Relaxed structures: P21/c MoO2(10-1) on Pmmn CuTe(001)

4 cells of MoO2(10-1) on 9 of CuTe(001), with [1-11] along [2-10]; the film is strained by +4.1% and +1.6% in the plane and −3.8% along its normal. The learned potential PET-MAD placed the film on the substrate, for up to three pairs of terminations. DFT then relaxed up to 6 Å on each side of the interface, with the rest of the substrate held and the rest of the film rigid, and the same atoms of each slab alone.

The interface (36 Cu, 40 Mo, 80 O and 36 Te atoms), relaxed in r2SCAN+rVV10:
192
Lattice="-6.3897 3.9844 0 -9.5846 -11.9533 0 0 0 40.32" pbc="T T F"
Te -14.379 -7.982 7.332
Te -11.184 -7.982 7.332
Te -7.989 -7.982 7.332
Te -11.184 -3.997 7.332
Te -7.989 -3.997 7.332
Te -4.795 -3.997 7.332
Te -7.989 -0.013 7.332
Te -4.795 -0.013 7.332
Te -1.6 -0.013 7.332
Cu -11.181 -9.975 8.995
Cu -14.375 -5.99 8.995
Cu -11.181 -5.99 8.995
Cu -7.986 -5.99 8.995
Cu -11.181 -2.006 8.995
Cu -7.986 -2.006 8.995
Cu -4.791 -2.006 8.995
Cu -7.986 1.978 8.995
Cu -4.791 1.978 8.995
Cu -12.774 -7.977 9.514
Cu -9.579 -7.977 9.514
Cu -12.774 -3.993 9.514
Cu -9.579 -3.993 9.514
Cu -6.384 -3.993 9.514
Cu -9.579 -0.009 9.514
Cu -6.384 -0.009 9.514
Cu -3.189 -0.009 9.514
Cu -6.384 3.976 9.514
Te -9.587 -9.969 11.167
Te -12.782 -5.984 11.167
Te -9.587 -5.984 11.167
Te -6.392 -5.984 11.167
Te -9.587 -2 11.167
Te -6.392 -2 11.167
Te -3.198 -2 11.167
Te -6.392 1.985 11.167
Te -3.198 1.985 11.167
Te -8.005 -4.025 14.385
Te -4.759 -3.98 14.353
Te -7.919 0.049 14.4
Te -11.219 -4.052 14.461
Te -4.709 0.071 14.477
Te -11.179 -7.992 14.612
Te -8.018 -8.025 14.552
Te -14.341 -7.944 14.615
Te -1.528 0.059 14.569
Cu -11.178 -1.994 16.019
Cu -7.956 -1.991 15.99
Cu -4.766 -1.989 16.03
Cu -7.964 -5.974 16.114
Cu -7.949 1.995 16.132
Cu -11.184 -5.975 16.221
Cu -4.75 1.996 16.233
Cu -11.158 -9.958 16.297
Cu -14.347 -5.971 16.293
Cu -6.358 -3.978 16.493
Cu -9.569 -0.003 16.509
Cu -9.567 -3.973 16.573
Cu -6.354 -0.012 16.602
Cu -12.756 -3.961 16.707
Cu -3.179 -0.015 16.726
Cu -15.941 -7.978 16.822
Cu -9.558 -7.953 16.809
Cu -12.761 -7.965 16.86
Te -9.54 -1.959 18.186
Te -6.386 -2.043 18.199
Te -9.509 -5.86 18.341
Te -6.32 -5.868 18.254
Te -3.212 -2.095 18.265
Te -12.72 -5.894 18.436
Te -6.417 1.881 18.357
Te -3.198 1.928 18.443
Te -9.56 -9.955 18.466
O -9.966 -7.389 21.129
O -10.766 -2.417 21.13
O -5.165 -1.37 21.132
O -5.969 3.628 21.133
O -12.668 -7.792 21.151
O -7.087 -6.818 21.156
O -7.876 -1.812 21.157
O -2.28 -0.776 21.159
Mo -14.069 -8.356 22.379
Mo -8.49 -7.371 22.381
Mo -9.281 -2.385 22.381
Mo -3.686 -1.378 22.375
Mo -11.267 -7.812 22.513
Mo -5.67 -6.818 22.516
Mo -6.467 -1.825 22.514
Mo -0.871 -0.822 22.511
O -12.481 -9.259 23.188
O -9.654 -8.766 23.232
O -6.896 -8.258 23.196
O -10.449 -3.78 23.234
O -7.692 -3.272 23.193
O -4.857 -2.782 23.219
O -2.095 -2.278 23.177
O -5.651 2.194 23.213
O -8.709 -5.967 23.544
O -9.507 -0.98 23.541
O -14.296 -6.961 23.551
O -3.912 0.01 23.553
O -11.484 -6.346 23.662
O -5.893 -5.35 23.658
O -6.69 -0.365 23.664
O -1.096 0.627 23.671
Mo -13.236 -5.655 24.675
Mo -7.647 -4.66 24.671
Mo -8.446 0.325 24.668
Mo -2.854 1.318 24.675
Mo -9.282 -10.106 24.777
Mo -10.082 -5.127 24.774
Mo -4.492 -4.127 24.769
Mo -5.29 0.853 24.773
O -11.047 -9.403 25.625
O -11.845 -4.425 25.625
O -6.256 -3.427 25.621
O -7.054 1.557 25.619
O -8.214 -8.767 25.794
O -9.014 -3.788 25.792
O -3.424 -2.787 25.788
O -4.222 2.192 25.79
O -12.839 -7.052 25.919
O -7.249 -6.057 25.916
O -8.049 -1.073 25.916
O -2.456 -0.077 25.92
O -15.53 -7.631 26.041
O -9.939 -6.636 26.039
O -10.738 -1.651 26.037
O -5.148 -0.655 26.039
Mo -11.374 -7.931 26.943
Mo -5.783 -6.934 26.943
Mo -6.582 -1.954 26.943
Mo -0.991 -0.958 26.943
Mo -13.847 -8.277 27.116
Mo -8.256 -7.281 27.116
Mo -9.055 -2.3 27.116
Mo -3.463 -1.304 27.116
O -9.694 -8.55 28.013
O -10.492 -3.57 28.013
O -4.901 -2.574 28.013
O -5.7 2.407 28.013
O -12.388 -9.128 28.175
O -6.797 -8.132 28.175
O -11.448 -6.433 28.248
O -5.857 -5.437 28.248
O -7.596 -3.152 28.175
O -2.005 -2.156 28.175
O -6.656 -0.457 28.248
O -1.065 0.54 28.248
O -14.171 -6.782 28.413
O -8.58 -5.786 28.413
O -9.379 -0.805 28.413
O -3.788 0.191 28.413
Mo -9.546 -10.087 29.264
Mo -10.345 -5.106 29.264
Mo -4.753 -4.11 29.264
Mo -5.552 0.87 29.264
Mo -12.801 -5.589 29.395
Mo -7.21 -4.593 29.395
Mo -8.009 0.387 29.395
Mo -2.418 1.384 29.395
O -8.189 -8.896 30.377
O -8.988 -3.915 30.377
O -3.397 -2.919 30.377
O -4.196 2.061 30.377
O -10.881 -9.294 30.524
O -11.68 -4.313 30.524
O -6.089 -3.317 30.524
O -6.887 1.664 30.524
O -15.564 -7.512 30.658
O -9.973 -6.516 30.658
O -10.772 -1.536 30.658
O -5.181 -0.539 30.658
O -12.712 -7.048 30.826
O -7.121 -6.052 30.826
O -7.919 -1.071 30.826
O -2.328 -0.075 30.826
Mo -14.009 -8.452 31.55
Mo -8.418 -7.455 31.55
Mo -9.217 -2.475 31.55
Mo -3.626 -1.479 31.55
Mo -11.021 -7.849 31.708
Mo -11.82 -2.869 31.708
Mo -6.229 -1.873 31.708
Mo -7.028 3.108 31.708
O -12.479 -8.667 32.691
O -6.888 -7.671 32.691
O -7.686 -2.691 32.691
O -2.095 -1.695 32.691
O -9.655 -7.62 33.005
O -10.454 -2.64 33.005
O -4.863 -1.644 33.005
O -5.662 3.337 33.005

The strained slab of P21/c MoO2(10-1) alone (40 Mo and 80 O atoms), relaxed in r2SCAN+rVV10:
120
Lattice="-6.3897 3.9844 0 -9.5846 -11.9533 0 0 0 25.6" pbc="T T F"
O -9.942 -7.739 6.845
O -10.741 -2.759 6.845
O -5.15 -1.763 6.845
O -5.949 3.218 6.845
O -12.763 -7.358 7.254
O -7.172 -6.362 7.254
O -7.971 -1.381 7.254
O -2.38 -0.385 7.255
Mo -14.16 -8.351 8.058
Mo -8.569 -7.355 8.058
Mo -9.367 -2.374 8.058
Mo -3.776 -1.378 8.058
Mo -11.199 -7.742 8.291
Mo -5.608 -6.746 8.291
Mo -6.407 -1.766 8.291
Mo -0.816 -0.769 8.291
O -12.492 -9.153 8.965
O -6.901 -8.157 8.965
O -7.699 -3.176 8.965
O -2.108 -2.18 8.964
O -9.649 -8.653 9.205
O -10.447 -3.672 9.205
O -4.856 -2.676 9.205
O -5.655 2.304 9.205
O -14.309 -6.938 9.338
O -8.718 -5.942 9.338
O -9.517 -0.962 9.338
O -3.926 0.034 9.339
O -10.61 -11.256 9.449
O -11.409 -6.275 9.449
O -5.817 -5.279 9.449
O -6.616 -0.299 9.448
Mo -13.187 -5.637 10.42
Mo -7.596 -4.641 10.42
Mo -8.394 0.339 10.42
Mo -2.804 1.335 10.42
Mo -9.238 -10.079 10.555
Mo -10.036 -5.099 10.555
Mo -4.445 -4.102 10.555
Mo -5.244 0.878 10.555
O -11.017 -9.4 11.408
O -11.815 -4.42 11.409
O -6.224 -3.424 11.409
O -7.023 1.557 11.409
O -8.135 -8.758 11.587
O -8.934 -3.777 11.587
O -3.343 -2.781 11.587
O -4.141 2.199 11.587
O -12.796 -7.039 11.674
O -7.205 -6.043 11.674
O -8.003 -1.063 11.674
O -2.412 -0.066 11.674
O -15.49 -7.625 11.836
O -9.899 -6.629 11.836
O -10.698 -1.649 11.836
O -5.107 -0.653 11.836
Mo -11.329 -7.915 12.71
Mo -5.738 -6.919 12.71
Mo -6.537 -1.938 12.71
Mo -0.946 -0.942 12.71
Mo -13.802 -8.261 12.884
Mo -8.211 -7.265 12.884
Mo -9.01 -2.284 12.884
Mo -3.419 -1.288 12.884
O -9.649 -8.535 13.78
O -10.447 -3.554 13.78
O -4.856 -2.558 13.78
O -5.655 2.422 13.78
O -12.343 -9.113 13.942
O -6.752 -8.117 13.942
O -7.551 -3.136 13.942
O -1.96 -2.14 13.942
O -11.404 -6.418 14.015
O -5.813 -5.421 14.015
O -6.612 -0.441 14.015
O -1.02 0.555 14.015
O -14.126 -6.766 14.18
O -8.535 -5.77 14.18
O -9.334 -0.79 14.18
O -3.743 0.206 14.18
Mo -9.501 -10.071 15.031
Mo -10.3 -5.091 15.031
Mo -4.709 -4.095 15.031
Mo -5.508 0.886 15.031
Mo -12.756 -5.573 15.163
Mo -7.165 -4.577 15.163
Mo -7.964 0.403 15.163
Mo -2.373 1.399 15.163
O -8.145 -8.88 16.145
O -8.943 -3.9 16.145
O -3.352 -2.904 16.145
O -4.151 2.077 16.145
O -10.836 -9.278 16.292
O -11.635 -4.297 16.292
O -6.044 -3.301 16.292
O -6.843 1.679 16.292
O -15.519 -7.496 16.425
O -9.928 -6.5 16.425
O -10.727 -1.52 16.425
O -5.136 -0.524 16.425
O -12.667 -7.032 16.593
O -7.076 -6.036 16.593
O -7.875 -1.055 16.593
O -2.284 -0.059 16.593
Mo -13.965 -8.436 17.317
Mo -8.374 -7.44 17.317
Mo -9.172 -2.459 17.317
Mo -3.581 -1.463 17.317
Mo -10.977 -7.834 17.475
Mo -11.775 -2.853 17.475
Mo -6.184 -1.857 17.475
Mo -6.983 3.124 17.475
O -12.434 -8.652 18.458
O -6.843 -7.655 18.458
O -7.641 -2.675 18.458
O -2.05 -1.679 18.458
O -9.611 -7.605 18.773
O -10.409 -2.624 18.773
O -4.818 -1.628 18.773
O -5.617 3.353 18.773
